Relaxed structures from a DFT study of S substituting for Mo at the (211) twin boundary in C11b MoSi2

They can include metastable forms and reference structures, such as a clean host or a free molecule. Learned potentials proposed many of the starting structures, and made any amorphous part.

A periodic cell (Mo53SSi108), relaxed in r2SCAN with the first 27 atoms held:
162
Lattice="9.3072 3.9741 0 -2.8638 7.9482 0 0 0 25.7905" pbc="T T T"
Si 2.416 1.408 0
Mo 4.375 2.888 0
Si -0.39 4.099 0
Si 6.769 4.099 0
Si 4.564 5.382 0
Mo -0.637 6.862 0
Mo 6.523 6.862 0
Si 1.757 8.073 0
Si 6.712 9.357 0
Si 1.405 5.664 1.226
Si 8.564 5.664 1.226
Si 3.553 9.638 1.226
Mo 1.447 3.079 1.564
Mo 3.594 7.053 1.564
Mo 5.742 11.027 1.564
Si 3.587 4.451 1.991
Si -1.425 8.425 1.991
Si 5.735 8.425 1.991
Si 3.587 4.451 23.8
Si -1.425 8.425 23.8
Si 5.735 8.425 23.8
Mo 1.447 3.079 24.226
Mo 3.594 7.053 24.226
Mo 5.742 11.027 24.226
Si 1.405 5.664 24.564
Si 8.564 5.664 24.564
Si 3.553 9.638 24.564
Si 3.623 1.921 2.434
Si -1.391 5.895 2.435
Si 5.768 5.895 2.438
Mo 5.728 3.323 2.947
Mo 0.717 7.298 2.939
Mo 7.875 7.296 2.943
Si 0.701 4.713 3.416
Si 7.86 4.714 3.422
Si 2.85 8.688 3.419
Si 0.736 2.185 3.836
Si 2.883 6.161 3.84
Si 5.03 10.135 3.843
Mo 2.876 3.581 4.325
Mo -2.133 7.554 4.326
Mo 5.025 7.556 4.328
Si 5.023 4.993 4.823
Si 0.013 8.965 4.812
Si 7.167 8.965 4.817
Si 5.038 2.455 5.248
Si 0.029 6.429 5.231
Si 7.181 6.429 5.247
Mo 0.024 3.849 5.742
Mo 2.17 7.821 5.749
Mo 7.189 3.85 5.763
Si 0.024 1.27 6.196
Si 2.173 5.244 6.2
Si 4.313 9.214 6.212
Si 2.174 2.711 6.669
Si 4.318 6.686 6.677
Si 6.469 10.652 6.67
Mo 4.312 4.105 7.132
Mo -0.688 8.079 7.131
Mo 6.459 8.079 7.136
Si -0.68 5.483 7.6
Si 6.456 5.504 7.639
Si 1.445 9.469 7.629
Si -0.697 2.948 8.057
Si 6.465 2.958 8.067
Si 1.467 6.931 8.068
Mo 1.469 4.354 8.571
Mo 8.626 4.366 8.565
Mo 3.589 8.343 8.578
Si 1.45 1.796 8.976
Si 3.613 5.774 9.043
Si 5.746 9.742 9.047
Si -1.405 7.141 9.367
Si 3.638 3.237 9.452
Si 5.819 7.208 9.488
Mo -1.361 4.639 9.886
Mo 5.763 4.638 9.908
Mo 0.719 8.594 9.977
Si 0.761 5.989 10.465
Si 7.925 6.005 10.482
Si 2.886 10.007 10.458
Si 0.757 3.512 10.899
Si 7.837 3.534 10.863
Si 2.925 7.465 10.926
Mo 2.931 4.869 11.328
Mo 5.067 8.866 11.322
S -1.287 8.169 11.48
Si 3.224 2.425 11.741
Si 5.097 6.268 11.669
Si -2.014 6.007 11.783
Si -0.159 2.405 12.731
Mo -0.009 4.996 12.941
Mo 7.038 5.077 12.907
Si 1.931 6.509 12.866
Mo 2.14 9.011 12.921
Si 4.078 10.528 12.886
Si 4.747 3.841 13.102
Si 6.923 7.754 13.138
Si -0.152 7.694 13.442
Si 2.74 2.267 14.05
Si -2.202 6.29 14.121
Si 4.979 6.258 14.12
Mo 2.808 4.854 14.491
Mo 4.96 8.838 14.483
Mo 0.647 0.885 14.553
Si 0.65 3.461 14.889
Si 7.835 3.5 14.919
Si 2.845 7.445 14.915
Si 7.802 6.029 15.332
Si 2.797 9.991 15.344
Si 0.662 5.994 15.376
Mo -1.47 4.62 15.83
Mo 5.689 4.61 15.833
Mo 0.681 8.578 15.815
Si 3.554 3.209 16.312
Si 5.712 7.194 16.333
Si -1.46 7.177 16.362
Si 1.386 1.78 16.777
Si 3.54 5.745 16.761
Si 5.681 9.727 16.761
Mo 1.398 4.352 17.248
Mo 3.54 8.331 17.242
Mo 8.548 4.357 17.26
Si -0.747 2.951 17.724
Si 6.415 2.951 17.729
Si 1.406 6.923 17.73
Si -0.747 5.48 18.17
Si 6.408 5.486 18.164
Si 1.402 9.46 18.173
Mo 4.267 4.092 18.648
Mo -0.738 8.07 18.653
Mo 6.414 8.069 18.652
Si 2.125 2.7 19.123
Si 4.271 6.674 19.121
Si 6.417 10.648 19.122
Si -0.027 1.261 19.588
Si 2.123 5.233 19.585
Si 4.271 9.209 19.587
Mo -0.02 3.838 20.049
Mo 2.129 7.812 20.048
Mo 7.137 3.838 20.052
Si 5.002 2.446 20.547
Si -0.009 6.418 20.549
Si 7.148 6.419 20.546
Si 4.989 4.984 20.968
Si -0.022 8.959 20.972
Si 7.137 8.958 20.97
Mo 2.851 3.575 21.465
Mo -2.16 7.55 21.464
Mo 4.998 7.549 21.464
Si 0.712 2.181 21.951
Si 2.86 6.155 21.951
Si 5.007 10.129 21.951
Si 0.681 4.709 22.372
Si 7.84 4.71 22.372
Si 2.829 8.684 22.372
Mo 0.698 7.291 22.85
Mo 7.857 7.291 22.85
Mo 5.709 3.317 22.851
Si -1.404 5.891 23.35
Si 5.755 5.891 23.349
Si 3.608 1.917 23.35

A periodic cell (Mo53SSi108), relaxed in r2SCAN with the first 27 atoms held:
162
Lattice="9.3072 3.9741 0 -2.8638 7.9482 0 0 0 25.7905" pbc="T T T"
Si 2.416 1.408 0
Mo 4.375 2.888 0
Si -0.39 4.099 0
Si 6.769 4.099 0
Si 4.564 5.382 0
Mo -0.637 6.862 0
Mo 6.523 6.862 0
Si 1.757 8.073 0
Si 6.712 9.357 0
Si 1.405 5.664 1.226
Si 8.564 5.664 1.226
Si 3.553 9.638 1.226
Mo 1.447 3.079 1.564
Mo 3.594 7.053 1.564
Mo 5.742 11.027 1.564
Si 3.587 4.451 1.991
Si -1.425 8.425 1.991
Si 5.735 8.425 1.991
Si 3.587 4.451 23.8
Si -1.425 8.425 23.8
Si 5.735 8.425 23.8
Mo 1.447 3.079 24.226
Mo 3.594 7.053 24.226
Mo 5.742 11.027 24.226
Si 1.405 5.664 24.564
Si 8.564 5.664 24.564
Si 3.553 9.638 24.564
Si 3.618 1.917 2.438
Si -1.392 5.894 2.438
Si 5.768 5.892 2.435
Mo 5.724 3.32 2.939
Mo 0.711 7.294 2.941
Mo 7.873 7.295 2.94
Si 0.697 4.712 3.42
Si 7.859 4.713 3.417
Si 2.844 8.685 3.417
Si 0.731 2.183 3.844
Si 2.877 6.156 3.84
Si 5.028 10.132 3.838
Mo 2.872 3.576 4.326
Mo -2.136 7.554 4.332
Mo 5.022 7.551 4.319
Si 5.016 4.984 4.816
Si 0.005 8.961 4.827
Si 7.165 8.962 4.82
Si 5.03 2.446 5.239
Si 0.02 6.424 5.249
Si 7.179 6.423 5.242
Mo 0.015 3.842 5.747
Mo 7.175 3.843 5.737
Mo 2.16 7.813 5.74
Si 0.011 1.263 6.217
Si 2.157 5.234 6.203
Si 4.312 9.209 6.19
Si 4.318 6.674 6.65
Si 2.163 2.705 6.677
Si 6.46 10.654 6.672
Mo 4.309 4.093 7.132
Mo 6.457 8.072 7.128
Mo -0.694 8.078 7.161
Si -0.712 5.491 7.638
Si 6.456 5.494 7.626
Si 1.452 9.467 7.629
Si 6.479 2.964 8.037
Si -0.701 2.951 8.059
Si 1.453 6.925 8.062
Mo 3.603 8.333 8.516
Mo 1.45 4.358 8.559
Mo 8.608 4.364 8.557
Si 1.438 1.784 9.048
Si 3.604 5.731 8.995
Si 5.739 9.742 9.026
Si 3.637 3.212 9.502
Si -1.403 7.201 9.489
Si 5.763 7.195 9.458
Mo -1.421 4.62 9.93
Mo 5.756 4.621 9.918
Mo 0.764 8.595 9.99
Si 2.928 10.008 10.315
Si 0.681 5.993 10.432
Si 7.855 6.013 10.443
Si 2.986 7.394 10.786
Si 0.688 3.492 10.896
Si 7.859 3.479 10.973
Mo 0.706 0.879 11.328
Mo 2.884 4.869 11.307
Mo 5.011 8.828 11.276
Si 2.729 2.366 11.723
Si -2.161 6.225 11.661
Si 5.09 6.253 11.683
S 1.472 8.508 12.404
Si -0.305 2.552 12.905
Mo -0.12 5.049 12.897
Mo 7.086 5.046 12.895
Si 1.869 6.408 12.88
Si 6.787 7.807 12.918
Si 3.722 10.346 12.885
Si 4.699 3.934 12.987
Si -0.565 7.627 12.984
Si 2.839 2.289 14.104
Si 5.015 6.283 14.125
Si -2.237 6.217 14.151
Mo 0.663 0.883 14.479
Mo 2.821 4.87 14.486
Mo 4.969 8.823 14.5
Si 7.81 3.474 14.837
Si 0.697 3.487 14.906
Si 2.829 7.47 14.969
Si 0.641 6.043 15.338
Si 7.816 6.015 15.355
Si 2.781 9.956 15.354
Mo 5.698 4.615 15.834
Mo -1.453 4.62 15.856
Mo 0.691 8.6 15.903
Si 3.566 3.222 16.334
Si -1.443 7.203 16.331
Si 5.721 7.198 16.336
Si 1.395 1.792 16.757
Si 3.547 5.762 16.765
Si 5.688 9.737 16.76
Mo 1.401 4.37 17.25
Mo 8.557 4.363 17.234
Mo 3.562 8.333 17.266
Si -0.736 2.953 17.734
Si 6.424 2.955 17.719
Si 1.417 6.924 17.737
Si -0.745 5.493 18.158
Si 6.416 5.489 18.159
Si 1.411 9.471 18.173
Mo 4.278 4.102 18.662
Mo -0.739 8.077 18.658
Mo 6.424 8.074 18.66
Si 2.13 2.709 19.119
Si 4.281 6.679 19.126
Si 6.428 10.655 19.117
Si -0.02 1.264 19.578
Si 2.129 5.238 19.59
Si 4.28 9.215 19.593
Mo 7.146 3.843 20.049
Mo -0.013 3.843 20.051
Mo 2.134 7.817 20.057
Si 5.008 2.45 20.548
Si -0.005 6.424 20.545
Si 7.154 6.423 20.545
Si 4.995 4.989 20.971
Si -0.017 8.964 20.968
Si 7.142 8.963 20.969
Mo 2.856 3.579 21.469
Mo -2.156 7.553 21.466
Mo 5.004 7.553 21.469
Si 0.715 2.184 21.948
Si 2.863 6.158 21.951
Si 5.012 10.133 21.95
Si 0.685 4.713 22.371
Si 7.845 4.713 22.37
Si 2.833 8.687 22.373
Mo 5.714 3.321 22.853
Mo 0.701 7.294 22.853
Mo 7.861 7.294 22.852
Si 3.61 1.918 23.349
Si -1.402 5.893 23.348
Si 5.759 5.893 23.35

A periodic cell (Mo53SSi108), relaxed in r2SCAN with the first 27 atoms held:
162
Lattice="9.3072 3.9741 0 -2.8638 7.9482 0 0 0 25.7905" pbc="T T T"
Si 2.416 1.408 0
Mo 4.375 2.888 0
Si -0.39 4.099 0
Si 6.769 4.099 0
Si 4.564 5.382 0
Mo -0.637 6.862 0
Mo 6.523 6.862 0
Si 1.757 8.073 0
Si 6.712 9.357 0
Si 1.405 5.664 1.226
Si 8.564 5.664 1.226
Si 3.553 9.638 1.226
Mo 1.447 3.079 1.564
Mo 3.594 7.053 1.564
Mo 5.742 11.027 1.564
Si 3.587 4.451 1.991
Si -1.425 8.425 1.991
Si 5.735 8.425 1.991
Si 3.587 4.451 23.8
Si -1.425 8.425 23.8
Si 5.735 8.425 23.8
Mo 1.447 3.079 24.226
Mo 3.594 7.053 24.226
Mo 5.742 11.027 24.226
Si 1.405 5.664 24.564
Si 8.564 5.664 24.564
Si 3.553 9.638 24.564
Si 3.615 1.921 2.432
Si -1.399 5.894 2.437
Si 5.76 5.894 2.439
Mo 5.716 3.321 2.948
Mo 0.704 7.296 2.938
Mo 7.865 7.295 2.946
Si 0.687 4.714 3.413
Si 7.847 4.713 3.42
Si 2.838 8.689 3.412
Si 0.72 2.189 3.837
Si 2.87 6.163 3.836
Si 5.017 10.135 3.841
Mo 2.86 3.588 4.326
Mo -2.15 7.558 4.333
Mo 5.011 7.556 4.329
Si 5.002 4.99 4.822
Si -0.003 8.973 4.802
Si 7.146 8.962 4.821
Si 0.009 6.425 5.232
Si 7.156 6.427 5.247
Si 5.011 2.453 5.262
Mo -0.01 3.854 5.75
Mo 2.155 7.82 5.732
Mo 7.155 3.848 5.754
Si -0.016 1.275 6.195
Si 2.142 5.246 6.199
Si 4.284 9.215 6.202
Si 2.143 2.719 6.656
Si 4.291 6.678 6.672
Si 6.432 10.65 6.665
Mo -0.73 8.089 7.093
Mo 4.284 4.097 7.153
Mo 6.419 8.072 7.154
Si -0.715 5.496 7.623
Si 6.432 5.49 7.645
Si 1.402 9.44 7.662
Si 1.447 6.961 8.002
Si -0.72 2.955 8.063
Si 6.442 2.955 8.071
Mo 1.431 4.387 8.58
Mo 8.6 4.364 8.56
Mo 3.561 8.337 8.585
Si 1.41 1.809 8.966
Si 3.572 5.774 9.059
Si 5.693 9.712 9.056
Si -1.506 7.113 9.335
Si 3.62 3.262 9.462
Si 5.767 7.184 9.496
Mo -1.43 4.597 9.936
Mo 5.751 4.624 9.953
Si 7.888 5.997 10.469
S 0.183 7.928 10.495
Si 2.791 9.963 10.479
Si 0.625 5.793 10.62
Si 0.788 3.391 10.927
Si 7.885 3.483 10.894
Si 3.01 7.467 10.954
Mo 0.833 0.835 11.318
Mo 2.879 4.892 11.337
Mo 5.04 8.839 11.351
Si 3.131 2.28 11.595
Si -2.122 6.198 11.719
Si 5.101 6.254 11.719
Si -0.208 2.517 12.904
Mo 7.124 5.054 12.897
Si 1.9 6.553 12.89
Si 4.084 10.523 12.904
Si 4.723 3.857 12.985
Mo -0.047 5.002 12.968
Si 6.87 7.794 12.964
Mo 2.131 9.064 12.97
Si -0.202 7.783 13.3
Si 2.88 2.299 14.109
Si -2.141 6.242 14.12
Si 5.021 6.258 14.123
Mo 0.709 0.881 14.498
Mo 2.834 4.862 14.479
Mo 4.998 8.835 14.485
Si 0.707 3.475 14.923
Si 7.875 3.487 14.916
Si 2.873 7.446 14.916
Si 2.835 9.994 15.344
Si 0.681 6.011 15.363
Si 7.839 6.018 15.351
Mo 5.729 4.616 15.839
Mo 0.712 8.578 15.821
Mo -1.429 4.614 15.855
Si 3.596 3.222 16.329
Si -1.419 7.185 16.349
Si 5.747 7.196 16.332
Si 1.425 1.778 16.768
Si 3.569 5.75 16.76
Si 5.716 9.725 16.761
Mo 1.431 4.354 17.247
Mo 8.587 4.358 17.244
Mo 3.572 8.333 17.243
Si -0.715 2.948 17.736
Si 6.445 2.95 17.732
Si 1.435 6.925 17.732
Si -0.723 5.484 18.167
Si 6.434 5.487 18.16
Si 1.426 9.461 18.169
Mo 4.292 4.095 18.651
Mo -0.716 8.07 18.655
Mo 6.438 8.069 18.656
Si 2.147 2.701 19.123
Si 4.295 6.676 19.12
Si 6.442 10.648 19.122
Si -0.003 1.26 19.589
Si 2.145 5.235 19.589
Si 4.292 9.209 19.588
Mo 0 3.839 20.049
Mo 7.159 3.84 20.047
Mo 2.148 7.814 20.048
Si 5.018 2.447 20.547
Si 0.007 6.42 20.549
Si 7.165 6.42 20.547
Si 5.005 4.986 20.97
Si -0.006 8.959 20.973
Si 7.152 8.959 20.972
Mo 2.864 3.576 21.465
Mo -2.148 7.55 21.465
Mo 5.011 7.55 21.465
Si 0.722 2.182 21.951
Si 2.871 6.156 21.951
Si 5.018 10.13 21.951
Si 0.69 4.71 22.373
Si 7.85 4.71 22.372
Si 2.838 8.685 22.372
Mo 5.718 3.319 22.849
Mo 7.865 7.293 22.85
Mo 0.706 7.293 22.851
Si 3.614 1.918 23.352
Si -1.398 5.892 23.352
Si 5.761 5.892 23.351

A periodic cell (Mo53SSi108), relaxed in r2SCAN with the first 27 atoms held:
162
Lattice="9.3072 3.9741 0 -2.8638 7.9482 0 0 0 25.7905" pbc="T T T"
Si 2.416 1.408 0
Mo 4.375 2.888 0
Si -0.39 4.099 0
Si 6.769 4.099 0
Si 4.564 5.382 0
Mo -0.637 6.862 0
Mo 6.523 6.862 0
Si 1.757 8.073 0
Si 6.712 9.357 0
Si 1.405 5.664 1.226
Si 8.564 5.664 1.226
Si 3.553 9.638 1.226
Mo 1.447 3.079 1.564
Mo 3.594 7.053 1.564
Mo 5.742 11.027 1.564
Si 3.587 4.451 1.991
Si -1.425 8.425 1.991
Si 5.735 8.425 1.991
Si 3.587 4.451 23.8
Si -1.425 8.425 23.8
Si 5.735 8.425 23.8
Mo 1.447 3.079 24.226
Mo 3.594 7.053 24.226
Mo 5.742 11.027 24.226
Si 1.405 5.664 24.564
Si 8.564 5.664 24.564
Si 3.553 9.638 24.564
Si 3.626 1.925 2.436
Si -1.387 5.899 2.439
Si 5.772 5.899 2.439
Mo 5.735 3.33 2.943
Mo 0.721 7.303 2.937
Mo 7.881 7.302 2.941
Si 0.707 4.719 3.42
Si 7.868 4.721 3.424
Si 2.855 8.695 3.419
Si 0.742 2.193 3.842
Si 2.889 6.167 3.841
Si 5.038 10.142 3.844
Mo 2.884 3.589 4.325
Mo -2.129 7.563 4.322
Mo 5.034 7.565 4.325
Si 5.031 5.003 4.822
Si 0.022 8.978 4.811
Si 7.178 8.975 4.82
Si 5.049 2.467 5.245
Si 0.037 6.439 5.241
Si 7.194 6.441 5.25
Mo 0.034 3.859 5.748
Mo 2.184 7.834 5.742
Mo 7.202 3.864 5.764
Si 0.04 1.284 6.207
Si 2.18 5.252 6.204
Si 4.329 9.229 6.209
Si 2.179 2.721 6.694
Si 4.331 6.7 6.673
Si 6.487 10.67 6.673
Mo 4.327 4.125 7.126
Mo -0.678 8.091 7.11
Mo 6.478 8.096 7.136
Si -0.683 5.516 7.622
Si 6.473 5.524 7.639
Si 1.469 9.491 7.611
Si -0.672 2.971 8.069
Si 6.48 2.978 8.064
Si 1.48 6.937 8.055
Mo 1.469 4.37 8.583
Mo 8.644 4.388 8.586
Mo 3.624 8.363 8.563
Si 3.619 5.786 9.029
Si 5.765 9.773 9.046
Si 1.481 1.765 9.071
Si -1.331 7.232 9.401
Si 3.663 3.251 9.451
Si 5.818 7.235 9.477
Mo -1.381 4.683 9.925
Mo 5.775 4.666 9.917
Mo 0.805 8.629 9.872
Si 2.876 10.03 10.444
Si 7.923 6.03 10.47
Si 0.727 6.072 10.458
Si 0.743 3.538 10.915
Si 7.82 3.532 10.863
Si 2.903 7.484 10.886
Mo 2.92 4.875 11.302
Mo 5.062 8.879 11.33
Si 5.066 6.285 11.647
Si 3.009 2.313 11.678
Si -2.079 6.04 11.799
S -1.728 8.224 12.124
Si -0.332 2.507 12.747
Si 1.943 6.483 12.826
Mo 6.96 5.069 12.932
Mo 2.092 8.998 12.904
Si 4.01 10.523 12.879
Si 4.657 3.815 12.955
Mo -0.089 5.048 12.987
Si 6.803 7.759 13.064
Si -0.075 7.652 13.48
Si 2.733 2.296 14.015
Si 4.95 6.22 14.133
Si -2.225 6.196 14.207
Mo 0.556 0.858 14.47
Mo 2.78 4.847 14.487
Mo 4.932 8.822 14.48
Si 0.631 3.45 14.887
Si 7.772 3.477 14.907
Si 2.813 7.434 14.898
Si 2.759 9.978 15.335
Si 0.642 5.976 15.396
Si 7.767 6.005 15.351
Mo 0.632 8.568 15.793
Mo -1.48 4.588 15.87
Mo 5.666 4.599 15.858
Si 3.532 3.2 16.304
Si 5.682 7.178 16.339
Si -1.485 7.172 16.372
Si 1.369 1.768 16.764
Si 3.514 5.734 16.761
Si 5.652 9.707 16.765
Mo 1.379 4.336 17.244
Mo 8.538 4.34 17.241
Mo 3.511 8.321 17.234
Si -0.765 2.932 17.738
Si 6.391 2.937 17.73
Si 1.387 6.917 17.731
Si -0.767 5.469 18.177
Si 6.387 5.474 18.164
Si 1.382 9.452 18.176
Mo 4.246 4.08 18.648
Mo -0.755 8.062 18.648
Mo 6.392 8.058 18.656
Si 2.108 2.691 19.123
Si 4.254 6.665 19.122
Si 6.401 10.639 19.125
Si -0.039 1.25 19.589
Si 2.108 5.224 19.586
Si 4.255 9.199 19.587
Mo -0.033 3.83 20.049
Mo 7.127 3.831 20.046
Mo 2.115 7.805 20.046
Si 4.988 2.439 20.547
Si 7.136 6.411 20.548
Si -0.02 6.412 20.551
Si 4.977 4.977 20.967
Si -0.033 8.953 20.973
Si 7.125 8.952 20.972
Mo 2.841 3.57 21.464
Mo -2.169 7.544 21.462
Mo 4.988 7.544 21.464
Si 0.704 2.176 21.953
Si 2.853 6.15 21.953
Si 4.999 10.125 21.952
Si 0.675 4.705 22.375
Si 7.834 4.705 22.373
Si 2.823 8.679 22.373
Mo 5.704 3.313 22.846
Mo 0.693 7.287 22.848
Mo 7.852 7.287 22.848
Si 5.751 5.888 23.349
Si 3.604 1.915 23.351
Si -1.407 5.888 23.352

A slab (Mo53SSi108), relaxed in r2SCAN with the first 27 atoms held:
162
Lattice="9.3072 3.9741 0 -2.8638 7.9482 0 0 0 37.88" pbc="T T F"
Si 3.594 4.459 16.245
Si -1.418 8.433 16.245
Si 5.742 8.433 16.245
Mo 1.453 3.088 16.674
Mo 3.601 7.062 16.674
Mo 5.749 11.036 16.674
Si 1.408 5.668 17.004
Si 8.568 5.668 17.004
Si 3.556 9.642 17.004
Si 2.414 1.414 18.241
Mo 4.373 2.893 18.238
Si -0.395 4.103 18.222
Si 6.764 4.103 18.222
Si 4.562 5.388 18.241
Mo -0.639 6.867 18.238
Mo 6.521 6.867 18.238
Si 1.752 8.077 18.222
Si 6.71 9.362 18.241
Si 1.387 5.667 19.472
Si 8.547 5.667 19.472
Si 3.535 9.641 19.472
Mo 1.431 3.083 19.799
Mo 3.579 7.056 19.799
Mo 5.727 11.031 19.799
Si 3.576 4.454 20.228
Si -1.435 8.428 20.228
Si 5.724 8.428 20.228
Si 2.681 2.358 6.5
Si 4.829 6.332 6.5
Si 6.976 10.306 6.5
Mo 0.688 0.852 6.986
Mo 2.836 4.826 6.986
Mo 4.984 8.8 6.986
Si 0.676 3.492 7.382
Si 7.836 3.492 7.382
Si 2.824 7.466 7.382
Si 0.741 5.976 7.827
Si 7.901 5.976 7.827
Si 2.889 9.95 7.827
Mo -1.43 4.635 8.3
Mo 5.729 4.635 8.3
Mo 0.717 8.609 8.3
Si 3.605 3.22 8.678
Si -1.407 7.194 8.678
Si 5.752 7.194 8.678
Si 1.424 1.798 9.207
Si 3.572 5.772 9.207
Si 5.72 9.746 9.207
Mo 1.432 4.365 9.721
Mo 8.591 4.365 9.721
Mo 3.58 8.339 9.721
Si -0.713 2.965 10.15
Si 6.447 2.965 10.15
Si 1.435 6.939 10.15
Si -0.715 5.507 10.584
Si 6.444 5.507 10.584
Si 1.433 9.481 10.584
Mo 4.306 4.109 11.09
Mo -0.705 8.083 11.09
Mo 6.454 8.083 11.09
Si 2.16 2.71 11.556
Si 4.308 6.684 11.557
Si 6.456 10.658 11.556
Si 0.007 1.279 12.024
Si 2.155 5.253 12.024
Si 4.303 9.227 12.024
Mo 0.007 3.852 12.501
Mo 7.167 3.852 12.501
Mo 2.155 7.826 12.501
Si 5.029 2.456 12.981
Si 0.017 6.43 12.981
Si 7.176 6.43 12.981
Si 5.014 4.998 13.399
Si 0.002 8.972 13.399
Si 7.162 8.972 13.399
Mo 2.875 3.588 13.91
Mo -2.136 7.562 13.91
Mo 5.023 7.562 13.91
Si 0.732 2.192 14.389
Si 2.88 6.166 14.389
Si 5.028 10.14 14.389
Si 0.699 4.723 14.807
Si 7.858 4.723 14.807
Si 2.847 8.697 14.807
Mo 5.726 3.33 15.302
Mo 0.714 7.305 15.302
Mo 7.874 7.304 15.302
Si 3.619 1.927 15.787
Si -1.392 5.901 15.787
Si 5.767 5.901 15.787
Si 3.602 1.923 20.683
Si -1.41 5.898 20.685
Si 5.751 5.898 20.682
Mo 5.708 3.326 21.182
Mo 0.693 7.298 21.183
Mo 7.855 7.299 21.184
Si 0.678 4.716 21.666
Si 7.84 4.716 21.668
Si 2.827 8.69 21.663
Si 0.712 2.186 22.085
Si 2.86 6.161 22.081
Si 5.01 10.136 22.082
Mo 2.852 3.581 22.563
Mo -2.159 7.557 22.569
Mo 5.002 7.558 22.562
Si 4.995 4.995 23.063
Si -0.02 8.967 23.073
Si 7.14 8.969 23.074
Si 5.012 2.454 23.484
Si -0.004 6.429 23.491
Si 7.158 6.429 23.491
Mo -0.009 3.848 23.989
Mo 7.152 3.849 23.993
Mo 2.135 7.822 23.977
Si 2.134 5.242 24.448
Si -0.011 1.269 24.46
Si 4.288 9.218 24.452
Si 2.133 2.706 24.924
Si 4.286 6.691 24.916
Si 6.431 10.657 24.933
Mo 4.279 4.106 25.369
Mo -0.729 8.078 25.397
Mo 6.44 8.08 25.384
Si 1.433 9.477 25.848
Si -0.73 5.504 25.859
Si 6.433 5.505 25.857
Si -0.727 2.964 26.334
Si 6.42 2.952 26.348
Si 1.426 6.936 26.308
Mo 1.413 4.357 26.786
Mo 8.58 4.356 26.812
Mo 3.58 8.335 26.764
Si 1.403 1.784 27.316
Si 3.561 5.764 27.251
Si 5.696 9.724 27.302
Si 3.58 3.207 27.689
Si -1.463 7.192 27.766
Si 5.707 7.203 27.751
Mo -1.458 4.623 28.205
Mo 5.705 4.611 28.162
Mo 0.713 8.588 28.173
Si 0.7 6.012 28.648
Si 7.857 6.029 28.696
Si 2.786 10.002 28.838
Si 7.774 3.473 29.092
Si 2.87 7.453 29.061
Si 0.741 3.48 29.224
Mo 2.856 4.916 29.515
Mo 0.742 0.912 29.636
Mo 4.952 8.809 29.627
Si 2.899 2.308 29.974
Si 5.004 6.224 30.039
Si -2.018 6.217 30.178
Si -0.002 7.685 30.451
Si 4.987 3.788 30.577
Si 7.162 7.696 30.552
Mo 0.078 5.144 30.935
Mo 7.124 5.157 30.893
Si 2.24 6.448 31.348
Si 5.48 11.001 31.369
Si -0.16 2.674 31.477
S 3.335 8.264 31.711
